Relaxed structures: Cmcm Al2TiO5(010) on P-3m1 ZrS2(0001)

2 cells of Al2TiO5(010) on 6 of ZrS2(0001), with [100] along [11-20]; the film is strained by +2.4% and −0.9% in the plane and −0.6% along its normal. The learned potential PET-MAD placed the film on the substrate, for up to three pairs of terminations. DFT then relaxed up to 6 Å on each side of the interface, with the rest of the substrate held and the rest of the film rigid, and the same atoms of each slab alone.

The interface (32 Al, 80 O, 48 S, 16 Ti and 24 Zr atoms), relaxed in r2SCAN+rVV10:
200
Lattice="3.6779 0 0 0 19.1108 0 0 0 53.76" pbc="T T F"
S 1.838 1.054 6.716
S 3.677 4.239 6.716
S 1.838 7.425 6.716
S 3.677 10.61 6.716
S 1.838 13.795 6.716
S 3.677 16.98 6.716
Zr 1.835 3.173 8.154
Zr 3.674 6.358 8.154
Zr 1.835 9.543 8.154
Zr 3.674 12.728 8.154
Zr 1.835 15.913 8.154
Zr 3.674 19.098 8.154
S 0 2.119 9.588
S 1.839 5.305 9.588
S 0 8.49 9.588
S 1.839 11.675 9.588
S 0 14.86 9.588
S 1.839 18.045 9.588
S 1.839 1.062 12.51
S 0 4.247 12.51
S 1.839 7.432 12.51
S 0 10.617 12.51
S 1.839 13.802 12.51
S 0 16.987 12.51
Zr 0 0 13.951
Zr 1.839 3.185 13.951
Zr 0 6.37 13.951
Zr 1.839 9.555 13.951
Zr 0 12.741 13.951
Zr 1.839 15.926 13.951
S 0 2.123 15.391
S 1.839 5.309 15.391
S 0 8.494 15.391
S 1.839 11.679 15.391
S 0 14.864 15.391
S 1.839 18.049 15.391
S 1.839 1.062 18.366
S 0 4.247 18.366
S 1.839 7.432 18.366
S 0 10.617 18.366
S 1.839 13.802 18.366
S 0 16.987 18.366
Zr 0 0 19.807
Zr 1.839 3.185 19.807
Zr 0 6.37 19.807
Zr 1.839 9.555 19.807
Zr 0 12.741 19.807
Zr 1.839 15.926 19.807
S 0 2.123 21.248
S 1.839 5.309 21.248
S 0 8.494 21.248
S 1.839 11.679 21.248
S 0 14.864 21.248
S 1.839 18.049 21.248
S 1.853 1.152 23.974
S 0.014 16.905 24.037
S 0.015 4.353 24.186
S 1.855 13.592 24.53
S 1.855 7.721 24.717
Zr 0.014 0.03 25.347
S 0.017 10.516 25.364
Zr 1.853 3.2 25.548
Zr 1.854 15.997 25.556
Zr 0.016 6.396 25.742
Zr 0.016 12.872 26.115
S 1.853 18.163 26.788
S 0.014 2.045 26.937
Zr 1.856 9.645 27.02
S 1.855 5.106 27.183
S 0.015 15.189 27.152
S 0.017 8.058 27.63
S 1.855 12.209 27.865
O 1.857 9.743 29.224
O 1.858 0.255 29.365
O 1.858 16.532 29.367
O 1.857 6.985 29.467
Al 1.858 11.3 30.219
Al 1.858 1.674 30.406
Al 1.858 5.49 30.408
Al 1.858 15.099 30.415
Ti 1.858 17.944 30.421
Ti 1.858 8.364 30.507
O 0.019 1.89 30.627
O 0.019 5.327 30.632
O 0.019 11.443 30.567
O 0.019 14.904 30.631
O 1.858 3.606 31.035
O 1.858 13.201 31.058
O 0.019 8.377 31.321
O 0.019 17.95 31.308
Ti 0.019 3.59 31.833
O 1.858 10.185 31.778
Ti 0.019 13.173 31.821
O 1.858 0.625 31.917
O 1.858 6.592 31.927
O 1.858 16.168 31.917
Al 0.019 10.201 32.219
Al 0.019 0.58 32.258
Al 0.019 6.591 32.275
Al 0.019 16.183 32.258
O 0.019 2.332 33.133
O 0.019 4.874 33.133
O 0.019 11.883 33.116
O 0.019 14.436 33.13
O 0.019 0.095 33.991
O 0.019 7.119 33.993
O 0.019 9.647 33.965
O 0.019 16.679 33.991
Al 0.02 1.764 34.872
Al 0.019 5.452 34.871
Al 0.02 11.319 34.872
Al 0.019 15.007 34.871
O 1.858 1.847 35.291
O 1.858 5.369 35.289
Ti 0.018 8.386 35.3
O 1.858 11.402 35.291
O 1.858 14.924 35.289
Ti 0.018 17.942 35.3
O 0.019 3.608 35.737
O 0.019 13.163 35.737
O 1.857 8.386 36.019
O 1.857 17.941 36.019
O 0.018 0.59 36.467
Ti 1.858 3.608 36.455
O 0.018 6.626 36.465
O 0.018 10.145 36.467
Ti 1.858 13.164 36.455
O 0.018 16.181 36.465
Al 1.857 0.675 36.884
Al 1.857 6.542 36.884
Al 1.857 10.231 36.884
Al 1.857 16.097 36.884
O 1.858 2.35 37.785
O 1.858 4.867 37.783
O 1.858 11.905 37.785
O 1.858 14.423 37.783
O 1.857 0.09 38.607
O 1.858 7.126 38.608
O 1.857 9.646 38.607
O 1.858 16.681 38.608
Al 1.859 1.764 39.508
Al 1.857 5.452 39.506
Al 1.859 11.319 39.508
Al 1.857 15.007 39.506
O 0.019 1.847 39.927
O 0.019 5.369 39.924
Ti 1.857 8.386 39.935
O 0.019 11.402 39.927
O 0.019 14.924 39.924
Ti 1.857 17.942 39.935
O 1.858 3.608 40.372
O 1.858 13.163 40.372
O 0.018 8.386 40.654
O 0.018 17.941 40.654
O 1.857 0.59 41.102
Ti 0.019 3.608 41.091
O 1.857 6.626 41.1
O 1.857 10.145 41.102
Ti 0.019 13.164 41.091
O 1.857 16.181 41.1
Al 0.018 0.675 41.519
Al 0.018 6.542 41.52
Al 0.018 10.231 41.519
Al 0.018 16.097 41.52
O 0.017 2.349 42.398
O 0.018 4.867 42.398
O 0.017 11.905 42.398
O 0.018 14.422 42.398
O 0.016 0.108 43.264
O 0.016 7.105 43.265
O 0.016 9.664 43.264
O 0.016 16.66 43.265
Al 0.017 1.866 44.138
Al 0.017 5.348 44.138
Al 0.017 11.422 44.138
Al 0.017 14.903 44.138
O 1.856 1.837 44.475
O 1.856 5.376 44.476
O 1.856 11.393 44.475
O 1.856 14.932 44.476
Ti 0.017 8.385 44.553
Ti 0.017 17.94 44.553
O 0.018 3.609 45.127
O 0.018 13.164 45.127
O 1.856 8.387 45.373
O 1.856 17.942 45.373
O 0.018 0.556 45.771
O 0.017 6.663 45.773
O 0.018 10.111 45.771
O 0.017 16.219 45.773
Al 1.857 0.775 45.965
Ti 1.857 3.61 46.032
Al 1.857 6.441 45.967
Al 1.857 10.33 45.965
Ti 1.857 13.165 46.032
Al 1.857 15.997 45.967
O 1.858 2.168 47.057
O 1.855 5.049 47.059
O 1.858 11.724 47.057
O 1.855 14.604 47.059

The strained slab of Cmcm Al2TiO5(010) alone (32 Al, 80 O and 16 Ti atoms), relaxed in r2SCAN+rVV10:
128
Lattice="3.6779 0 0 0 19.1108 0 0 0 32" pbc="T T F"
O 1.859 0.263 7.129
O 1.859 6.941 7.129
O 1.859 9.818 7.129
O 1.859 16.497 7.129
Al 1.86 1.656 8.221
Al 1.859 5.548 8.221
Ti 1.86 8.38 8.157
Al 1.86 11.211 8.221
Al 1.86 15.104 8.221
Ti 1.859 17.935 8.157
O 0.021 1.878 8.425
O 0.021 5.326 8.424
O 0.021 11.433 8.425
O 0.021 14.881 8.424
O 1.859 3.602 8.828
O 1.86 13.157 8.828
O 0.021 8.38 9.071
O 0.021 17.935 9.07
Ti 0.021 3.602 9.634
Ti 0.021 13.157 9.634
O 1.859 0.595 9.709
O 1.86 6.609 9.709
O 1.86 10.15 9.71
O 1.859 16.164 9.709
Al 0.021 0.568 10.055
Al 0.021 6.636 10.055
Al 0.021 10.124 10.055
Al 0.021 16.191 10.055
O 0.021 2.323 10.93
O 0.021 4.881 10.929
O 0.021 11.878 10.93
O 0.021 14.436 10.929
O 0.021 0.085 11.792
O 0.021 7.119 11.792
O 0.021 9.64 11.792
O 0.021 16.674 11.792
Al 0.022 1.757 12.677
Al 0.021 5.445 12.675
Al 0.022 11.313 12.677
Al 0.021 15.001 12.675
O 1.861 1.84 13.096
O 1.86 5.362 13.093
Ti 0.021 8.38 13.104
O 1.861 11.395 13.096
O 1.86 14.917 13.093
Ti 0.021 17.935 13.104
O 0.021 3.601 13.541
O 0.021 13.157 13.541
O 1.86 8.379 13.823
O 1.86 17.935 13.823
O 0.02 0.583 14.271
Ti 1.86 3.602 14.26
O 0.02 6.619 14.269
O 0.02 10.139 14.271
Ti 1.86 13.157 14.26
O 0.02 16.175 14.269
Al 1.859 0.669 14.688
Al 1.859 6.535 14.688
Al 1.859 10.224 14.688
Al 1.859 16.091 14.688
O 1.86 2.343 15.589
O 1.86 4.861 15.587
O 1.86 11.899 15.589
O 1.86 14.416 15.587
O 1.859 0.084 16.411
O 1.86 7.119 16.412
O 1.859 9.639 16.411
O 1.86 16.675 16.412
Al 1.861 1.757 17.312
Al 1.86 5.445 17.311
Al 1.861 11.313 17.312
Al 1.86 15.001 17.311
O 0.022 1.84 17.731
O 0.021 5.362 17.729
Ti 1.859 8.38 17.74
O 0.022 11.395 17.731
O 0.021 14.917 17.729
Ti 1.859 17.935 17.74
O 1.86 3.601 18.177
O 1.86 13.157 18.177
O 0.021 8.379 18.458
O 0.021 17.935 18.458
O 1.859 0.583 18.907
Ti 0.021 3.602 18.895
O 1.859 6.619 18.904
O 1.859 10.139 18.907
Ti 0.021 13.157 18.895
O 1.859 16.175 18.904
Al 0.021 0.669 19.324
Al 0.02 6.535 19.324
Al 0.021 10.224 19.324
Al 0.02 16.091 19.324
O 0.019 2.343 20.202
O 0.02 4.86 20.202
O 0.019 11.898 20.202
O 0.02 14.415 20.202
O 0.018 0.102 21.069
O 0.019 7.098 21.07
O 0.018 9.657 21.069
O 0.019 16.654 21.07
Al 0.019 1.86 21.942
Al 0.019 5.341 21.942
Al 0.019 11.415 21.942
Al 0.019 14.896 21.942
O 1.858 1.831 22.279
O 1.858 5.37 22.28
O 1.858 11.386 22.279
O 1.858 14.925 22.28
Ti 0.019 8.378 22.358
Ti 0.019 17.934 22.358
O 0.02 3.602 22.931
O 0.02 13.158 22.931
O 1.858 8.38 23.177
O 1.858 17.936 23.177
O 0.02 0.549 23.575
O 0.019 6.657 23.577
O 0.02 10.105 23.575
O 0.019 16.212 23.577
Al 1.859 0.768 23.77
Ti 1.859 3.603 23.837
Al 1.859 6.435 23.772
Al 1.859 10.324 23.77
Ti 1.859 13.158 23.837
Al 1.859 15.99 23.772
O 1.86 2.162 24.861
O 1.858 5.042 24.864
O 1.86 11.717 24.861
O 1.858 14.598 24.864
